Relaxed surfaces of Sc5O7 (C2/m)

Miller indices refer to the conventional cell with roughly a = 10.3 Å, b = 3.1 Å, c = 9.3 Å, beta = 95.8°. A slab's termination, or an adsorbate's site, needn't be the most stable one. Unless it was free, the lattice is the bulk crystal's, which may come from another functional.

A (001) slab (14 O and 10 Sc atoms), relaxed in r2SCAN with the first 11 atoms held:
24
Lattice="3.1139 0 0 -1.557 5.211 0 0 0 31.4292" pbc="T T F"
Sc 1.557 2.482 11.678
O 0 3.731 12.536
Sc 0 0 13.108
O 1.557 1.48 13.68
Sc 0 2.729 14.538
O 1.557 4.122 14.896
O 0 2.548 16.533
Sc 1.557 3.934 17.023
O 1.557 0.062 17.65
Sc 0 1.4 18.276
O 1.557 2.787 18.766
O 0 2.643 7.483
Sc 1.557 3.783 7.999
O 1.557 0.045 8.503
Sc 0 1.365 9.119
O 1.557 2.724 9.687
O 0 1.106 11.287
O 0 1.206 20.411
Sc 1.557 2.595 20.757
O 0 3.865 21.624
Sc 0 0.154 22.229
O 1.557 1.626 22.806
Sc 0 2.996 23.523
O 1.557 4.178 23.963
